Relaxed crystal structures

Al2Ti3Se8Br2 (R-3m), relaxed in r2SCAN+rVV10:
{"group": "R-3m", "cell": {"a": 7.353, "c": 27.701}, "sites": [["Ti", "9e", 0.5, 0, 0], ["Se", "18h", 0.8224, 0.1776, 0.0544], ["Se", "6c", 0, 0, 0.3858], ["Al", "6c", 0, 0, 0.0808], ["Br", "6c", 0, 0, 0.1624]]}

GaTi4Se8Cl3 (P3m1), relaxed in r2SCAN+rVV10:
{"group": "P3m1", "cell": {"a": 7.115, "c": 9.203}, "sites": [["Ti", "3d", 0.1706, 0.8294, 0], ["Ti", "1c", "2/3", "1/3", -0.0022], ["Se", "1a", 0, 0, 0.166], ["Se", "3d", 0.5003, 0.4997, 0.1653], ["Se", "3d", 0.8349, 0.1651, 0.8376], ["Se", "1b", "1/3", "2/3", 0.8342], ["Ga", "1a", 0, 0, 0.4442], ["Cl", "3d", 0.1693, 0.8307, 0.4971]]}

ZnTi4Se8I (R3m), relaxed in r2SCAN+rVV10:
{"group": "R3m", "cell": {"a": 7.12, "c": 30.416}, "sites": [["Ti", "9b", 0.1684, 0.8316, 0], ["Ti", "3a", 0, 0, 0.6668], ["Se", "9b", 0.8322, 0.1678, 0.0518], ["Se", "3a", 0, 0, 0.3842], ["Se", "9b", 0.501, 0.499, 0.951], ["Se", "3a", 0, 0, 0.9511], ["Zn", "3a", 0, 0, 0.0981], ["I", "3a", 0, 0, 0.1782]]}

Cu2Ti8Se16I (R3m), relaxed in r2SCAN+rVV10:
{"group": "R3m", "cell": {"a": 7.118, "c": 46.67}, "sites": [["Ti", "9b", 0.1631, 0.8369, 0], ["Ti", "3a", 0, 0, 0.6616], ["Se", "9b", 0.8237, 0.1763, 0.0316], ["Se", "3a", 0, 0, 0.3649], ["Se", "9b", 0.4956, 0.5044, 0.9655], ["Se", "3a", 0, 0, 0.9671], ["Ti", "9b", 0.1693, 0.8307, 0.868], ["Ti", "3a", 0, 0, 0.5349], ["Se", "9b", 0.8355, 0.1645, 0.9013], ["Se", "3a", 0, 0, 0.2343], ["Se", "9b", 0.5005, 0.4995, 0.8359], ["Se", "3a", 0, 0, 0.8363], ["Cu", "3a", 0, 0, 0.5996], ["Cu", "3a", 0, 0, 0.0507], ["I", "3a", 0, 0, 0.1036]]}

Li2ZnTi21Se42I (R3), relaxed in r2SCAN+rVV10:
{"group": "R3", "cell": {"a": 9.398, "c": 67.544}, "sites": [["Ti", "3a", 0, 0, 0.6667], ["Ti", "9b", 0.9538, 0.1915, -0.001], ["Ti", "9b", 0.391, 0.4876, -0.0009], ["Ti", "3a", 0, 0, 0.5737], ["Ti", "9b", 0.956, 0.1901, 0.9071], ["Ti", "9b", 0.3772, 0.4764, 0.907], ["Ti", "3a", 0, 0, 0.4803], ["Ti", "9b", 0.9521, 0.1885, 0.8148], ["Ti", "9b", 0.3771, 0.475, 0.8147], ["Se", "3a", 0, 0, 0.3553], ["Se", "9b", 0.6205, 0.5263, 0.0221], ["Se", "9b", 0.047, 0.8053, 0.0221], ["Se", "3a", 0, 0, 0.2631], ["Se", "9b", 0.6184, 0.5257, 0.9295], ["Se", "9b", 0.0469, 0.8089, 0.9297], ["Se", "3a", 0, 0, 0.1707], ["Se", "9b", 0.6187, 0.5245, 0.837], ["Se", "9b", 0.0477, 0.8099, 0.8374], ["Se", "3a", 0, 0, 0.9767], ["Se", "9b", 0.2835, 0.8556, 0.9766], ["Se", "9b", 0.7133, 0.1401, 0.977], ["Se", "3a", 0, 0, 0.8844], ["Se", "9b", 0.2864, 0.8578, 0.8844], ["Se", "9b", 0.7149, 0.141, 0.8846], ["Se", "3a", 0, 0, 0.7922], ["Se", "9b", 0.2866, 0.8587, 0.7924], ["Se", "9b", 0.7144, 0.1413, 0.792], ["Li", "3a", 0, 0, 0.6199], ["Li", "3a", 0, 0, 0.5274], ["Zn", "3a", 0, 0, 0.0425], ["I", "3a", 0, 0, 0.0785]]}

HgTi4Se8I (R3m), relaxed in r2SCAN+rVV10:
{"group": "R3m", "cell": {"a": 7.113, "c": 32.539}, "sites": [["Ti", "9b", 0.1683, 0.8317, 0], ["Ti", "3a", 0, 0, 0.6697], ["Se", "9b", 0.836, 0.164, 0.0486], ["Se", "3a", 0, 0, 0.3811], ["Se", "9b", 0.5023, 0.4977, 0.9551], ["Se", "3a", 0, 0, 0.9542], ["Hg", "3a", 0, 0, 0.1103], ["I", "3a", 0, 0, 0.1909]]}

CuTi4Se8 (P-3m1), relaxed in r2SCAN+rVV10:
{"group": "P-3m1", "cell": {"a": 7.11, "c": 6.076}, "sites": [["Ti", "1a", 0, 0, 0], ["Ti", "3e", 0.5, 0, 0], ["Se", "6i", 0.1683, 0.8317, 0.253], ["Se", "2d", "1/3", "2/3", 0.7518], ["Cu", "1b", 0, 0, 0.5]]}

Cu3ZnTi24Se48I (Pm), relaxed in r2SCAN+rVV10:
{"group": "Pm", "cell": {"a": 6.155, "b": 10.647, "c": 28.367, "beta": 94.07}, "sites": [["Se", "1a", 0.0055, 0, 0.0166], ["Se", "2c", 0.0096, 0.3335, 0.0166], ["Se", "1b", 0.5105, 0.5, 0.0171], ["Se", "2c", 0.5072, 0.1672, 0.0172], ["Ti", "1a", 0.689, 0, 0.0706], ["Ti", "2c", 0.6971, 0.3314, 0.0702], ["Ti", "1b", 0.1965, 0.5, 0.07], ["Ti", "2c", 0.1883, 0.1647, 0.0704], ["Se", "1a", 0.3747, 0, 0.1244], ["Se", "2c", 0.3793, 0.331, 0.1245], ["Se", "1b", 0.8752, 0.5, 0.1246], ["Se", "2c", 0.8763, 0.1661, 0.1245], ["Se", "1a", 0.0841, 0, 0.2318], ["Se", "2c", 0.0773, 0.3303, 0.2311], ["Se", "1b", 0.5821, 0.5, 0.2306], ["Se", "2c", 0.5827, 0.1655, 0.2312], ["Ti", "1a", 0.7714, 0, 0.285], ["Ti", "2c", 0.7575, 0.3335, 0.2853], ["Ti", "1b", 0.2594, 0.5, 0.2853], ["Ti", "2c", 0.2731, 0.1667, 0.2849], ["Se", "1a", 0.4484, 0, 0.3397], ["Se", "2c", 0.4479, 0.3345, 0.339], ["Se", "1b", 0.9465, 0.5, 0.3385], ["Se", "2c", 0.9532, 0.1698, 0.3392], ["Se", "1a", 0.1555, 0, 0.4449], ["Se", "2c", 0.1559, 0.3345, 0.4456], ["Se", "1b", 0.6572, 0.5, 0.4462], ["Se", "2c", 0.6506, 0.1698, 0.4455], ["Ti", "1a", 0.8328, 0, 0.4996], ["Ti", "2c", 0.8463, 0.3333, 0.4992], ["Ti", "1b", 0.3443, 0.5, 0.4994], ["Ti", "2c", 0.3307, 0.1665, 0.4996], ["Se", "1a", 0.5198, 0, 0.5529], ["Se", "2c", 0.5265, 0.3301, 0.5536], ["Se", "1b", 0.0212, 0.5, 0.5541], ["Se", "2c", 0.0212, 0.1655, 0.5534], ["Se", "1a", 0.2333, 0, 0.6602], ["Se", "2c", 0.2245, 0.3309, 0.6599], ["Se", "1b", 0.7292, 0.5, 0.6593], ["Se", "2c", 0.7314, 0.1662, 0.6602], ["Ti", "1a", 0.9254, 0, 0.7123], ["Ti", "2c", 0.9037, 0.337, 0.714], ["Ti", "1b", 0.4046, 0.5, 0.7143], ["Ti", "2c", 0.4225, 0.1691, 0.7132], ["Se", "1a", 0.6054, 0, 0.7687], ["Se", "2c", 0.5948, 0.3345, 0.7683], ["Se", "1b", 0.0931, 0.5, 0.7681], ["Se", "2c", 0.0991, 0.1693, 0.7682], ["Cu", "1b", 0.2275, 0.5, 0.1777], ["Cu", "1a", 0.8018, 0, 0.3923], ["Cu", "1b", 0.374, 0.5, 0.6063], ["Zn", "1a", 0.2831, 0, 0.8178], ["I", "1a", 0.3073, 0, 0.9038]]}

Cu3ZnTi24Se48Br (Pm), relaxed in r2SCAN+rVV10:
{"group": "Pm", "cell": {"a": 6.155, "b": 10.648, "c": 27.959, "beta": 94.14}, "sites": [["Se", "1a", 0.0055, 0, 0.0168], ["Se", "2c", 0.0096, 0.3335, 0.0168], ["Se", "1b", 0.5105, 0.5, 0.0173], ["Se", "2c", 0.5073, 0.1673, 0.0174], ["Ti", "1a", 0.6893, 0, 0.0715], ["Ti", "2c", 0.6974, 0.3313, 0.0713], ["Ti", "1b", 0.1968, 0.5, 0.071], ["Ti", "2c", 0.1887, 0.1646, 0.0713], ["Se", "1a", 0.3754, 0, 0.1261], ["Se", "2c", 0.3799, 0.3309, 0.1263], ["Se", "1b", 0.8759, 0.5, 0.1264], ["Se", "2c", 0.8771, 0.1661, 0.1263], ["Se", "1a", 0.0854, 0, 0.2352], ["Se", "2c", 0.0786, 0.3303, 0.2345], ["Se", "1b", 0.5833, 0.5, 0.234], ["Se", "2c", 0.584, 0.1655, 0.2346], ["Ti", "1a", 0.7731, 0, 0.2892], ["Ti", "2c", 0.7591, 0.3335, 0.2894], ["Ti", "1b", 0.2609, 0.5, 0.2894], ["Ti", "2c", 0.2749, 0.1667, 0.2891], ["Se", "1a", 0.4504, 0, 0.3447], ["Se", "2c", 0.4498, 0.3345, 0.344], ["Se", "1b", 0.9484, 0.5, 0.3435], ["Se", "2c", 0.9552, 0.1698, 0.3441], ["Se", "1a", 0.158, 0, 0.4515], ["Se", "2c", 0.1584, 0.3345, 0.4522], ["Se", "1b", 0.6597, 0.5, 0.4527], ["Se", "2c", 0.6531, 0.1698, 0.452], ["Ti", "1a", 0.8355, 0, 0.5069], ["Ti", "2c", 0.8492, 0.3333, 0.5066], ["Ti", "1b", 0.3472, 0.5, 0.5067], ["Ti", "2c", 0.3335, 0.1665, 0.5069], ["Se", "1a", 0.5229, 0, 0.561], ["Se", "2c", 0.5296, 0.3301, 0.5617], ["Se", "1b", 0.0243, 0.5, 0.5622], ["Se", "2c", 0.0244, 0.1655, 0.5615], ["Se", "1a", 0.2375, 0, 0.6699], ["Se", "2c", 0.2283, 0.3308, 0.6696], ["Se", "1b", 0.7331, 0.5, 0.6689], ["Se", "2c", 0.7355, 0.1662, 0.6699], ["Ti", "1a", 0.9304, 0, 0.7227], ["Ti", "2c", 0.9078, 0.3372, 0.7244], ["Ti", "1b", 0.4087, 0.5, 0.7248], ["Ti", "2c", 0.4271, 0.1693, 0.7237], ["Se", "1a", 0.6103, 0, 0.78], ["Se", "2c", 0.5993, 0.3346, 0.7796], ["Se", "1b", 0.0976, 0.5, 0.7794], ["Se", "2c", 0.1036, 0.1695, 0.7795], ["Cu", "1b", 0.2284, 0.5, 0.1803], ["Cu", "1a", 0.8041, 0, 0.3981], ["Cu", "1b", 0.3773, 0.5, 0.6152], ["Zn", "1a", 0.2879, 0, 0.8291], ["Br", "1a", 0.3088, 0, 0.9096]]}

GaTi4Se8I (R3m), relaxed in r2SCAN+rVV10:
{"group": "R3m", "cell": {"a": 7.159, "c": 30.34}, "sites": [["Ti", "9b", 0.1688, 0.8312, 0], ["Ti", "3a", 0, 0, 0.665], ["Se", "9b", 0.8329, 0.1671, 0.0531], ["Se", "3a", 0, 0, 0.3843], ["Se", "9b", 0.5012, 0.4988, 0.951], ["Se", "3a", 0, 0, 0.9517], ["Ga", "3a", 0, 0, 0.0962], ["I", "3a", 0, 0, 0.178]]}

Cu3HgTi24Se48I (Pm), relaxed in r2SCAN+rVV10:
{"group": "Pm", "cell": {"a": 6.159, "b": 10.651, "c": 28.635, "beta": 94.27}, "sites": [["Se", "1a", 0.0055, 0, 0.0162], ["Se", "2c", 0.0101, 0.3335, 0.0158], ["Se", "1b", 0.5111, 0.5, 0.0163], ["Se", "2c", 0.5074, 0.1673, 0.0164], ["Ti", "1a", 0.6883, 0, 0.0696], ["Ti", "2c", 0.6985, 0.3315, 0.0691], ["Ti", "1b", 0.198, 0.5, 0.0688], ["Ti", "2c", 0.1901, 0.1656, 0.0694], ["Se", "1a", 0.3764, 0, 0.1227], ["Se", "2c", 0.3816, 0.3312, 0.1229], ["Se", "1b", 0.8775, 0.5, 0.1229], ["Se", "2c", 0.8785, 0.166, 0.1227], ["Se", "1a", 0.0879, 0, 0.2291], ["Se", "2c", 0.081, 0.3303, 0.2284], ["Se", "1b", 0.5857, 0.5, 0.2279], ["Se", "2c", 0.5864, 0.1655, 0.2285], ["Ti", "1a", 0.7761, 0, 0.2818], ["Ti", "2c", 0.762, 0.3335, 0.2821], ["Ti", "1b", 0.2639, 0.5, 0.282], ["Ti", "2c", 0.2778, 0.1666, 0.2817], ["Se", "1a", 0.454, 0, 0.336], ["Se", "2c", 0.4534, 0.3345, 0.3353], ["Se", "1b", 0.9519, 0.5, 0.3348], ["Se", "2c", 0.9587, 0.1698, 0.3354], ["Se", "1a", 0.1626, 0, 0.4402], ["Se", "2c", 0.1633, 0.3345, 0.4409], ["Se", "1b", 0.6644, 0.5, 0.4414], ["Se", "2c", 0.6578, 0.1698, 0.4408], ["Ti", "1a", 0.8407, 0, 0.4944], ["Ti", "2c", 0.8545, 0.3334, 0.494], ["Ti", "1b", 0.3526, 0.5, 0.4941], ["Ti", "2c", 0.3387, 0.1665, 0.4944], ["Se", "1a", 0.5287, 0, 0.5471], ["Se", "2c", 0.536, 0.3299, 0.5478], ["Se", "1b", 0.0303, 0.5, 0.5482], ["Se", "2c", 0.0301, 0.1655, 0.5477], ["Se", "1a", 0.2457, 0, 0.6532], ["Se", "2c", 0.2322, 0.3328, 0.6525], ["Se", "1b", 0.7383, 0.5, 0.653], ["Se", "2c", 0.7399, 0.1642, 0.6548], ["Ti", "1a", 0.9519, 0, 0.7061], ["Ti", "2c", 0.9161, 0.3345, 0.7071], ["Ti", "1b", 0.4167, 0.5, 0.7075], ["Ti", "2c", 0.4246, 0.1749, 0.7056], ["Se", "1a", 0.6114, 0, 0.7583], ["Se", "2c", 0.6057, 0.3346, 0.761], ["Se", "1b", 0.1042, 0.5, 0.7605], ["Se", "2c", 0.1125, 0.1687, 0.7602], ["Cu", "1b", 0.2301, 0.5, 0.1757], ["Cu", "1a", 0.8082, 0, 0.3881], ["Cu", "1b", 0.3868, 0.5, 0.5995], ["Hg", "1a", 0.4311, 0, 0.8337], ["I", "1a", 0.2095, 0, 0.9072]]}

Cu3ZnTi24Se48I (Pm), relaxed in r2SCAN+rVV10:
{"group": "Pm", "cell": {"a": 6.162, "b": 10.655, "c": 27.826, "beta": 94.28}, "sites": [["Se", "1a", 0.0055, 0, 0.0169], ["Se", "2c", 0.0092, 0.3332, 0.0166], ["Se", "1b", 0.51, 0.5, 0.0171], ["Se", "2c", 0.5063, 0.1667, 0.0175], ["Ti", "1a", 0.6899, 0, 0.0717], ["Ti", "2c", 0.6975, 0.3309, 0.0711], ["Ti", "1b", 0.1968, 0.5, 0.071], ["Ti", "2c", 0.1889, 0.1643, 0.0716], ["Se", "1a", 0.3763, 0, 0.1267], ["Se", "2c", 0.3806, 0.3313, 0.1266], ["Se", "1b", 0.8766, 0.5, 0.1265], ["Se", "2c", 0.8778, 0.1664, 0.1267], ["Se", "1a", 0.0872, 0, 0.236], ["Se", "2c", 0.0806, 0.3304, 0.2353], ["Se", "1b", 0.5851, 0.5, 0.2347], ["Se", "2c", 0.5858, 0.1655, 0.2354], ["Ti", "1a", 0.7753, 0, 0.2902], ["Ti", "2c", 0.7615, 0.3335, 0.2904], ["Ti", "1b", 0.2634, 0.5, 0.2905], ["Ti", "2c", 0.2772, 0.1667, 0.2901], ["Se", "1a", 0.4534, 0, 0.346], ["Se", "2c", 0.453, 0.3345, 0.3453], ["Se", "1b", 0.9514, 0.5, 0.3447], ["Se", "2c", 0.958, 0.1698, 0.3454], ["Se", "1a", 0.1616, 0, 0.4531], ["Se", "2c", 0.1634, 0.3337, 0.4536], ["Se", "1b", 0.6672, 0.5, 0.4544], ["Se", "2c", 0.6573, 0.1694, 0.4539], ["Ti", "1a", 0.8401, 0, 0.5093], ["Ti", "2c", 0.8563, 0.3309, 0.5083], ["Ti", "1b", 0.3539, 0.5, 0.5069], ["Ti", "2c", 0.3375, 0.1645, 0.509], ["Se", "1a", 0.5279, 0, 0.5638], ["Se", "2c", 0.5362, 0.3297, 0.5637], ["Se", "1b", 0.03, 0.5, 0.5641], ["Se", "2c", 0.0303, 0.1653, 0.5643], ["Se", "1a", 0.2509, 0, 0.6775], ["Se", "2c", 0.2415, 0.3283, 0.6753], ["Se", "1b", 0.7426, 0.5, 0.674], ["Se", "2c", 0.743, 0.1633, 0.6757], ["Ti", "1a", 0.9444, 0, 0.7313], ["Ti", "2c", 0.9161, 0.3319, 0.7287], ["Ti", "1b", 0.4148, 0.5, 0.7317], ["Ti", "2c", 0.4386, 0.1639, 0.7331], ["Se", "1a", 0.6382, 0, 0.7886], ["Se", "2c", 0.6123, 0.3357, 0.7857], ["Se", "1b", 0.1056, 0.5, 0.784], ["Se", "2c", 0.1112, 0.1781, 0.7861], ["Cu", "1b", 0.2293, 0.5, 0.1808], ["Cu", "1a", 0.8074, 0, 0.3994], ["Zn", "1b", 0.383, 0.5, 0.6192], ["Cu", "1a", 0.2907, 0, 0.8187], ["I", "1a", 0.3036, 0, 0.9076]]}
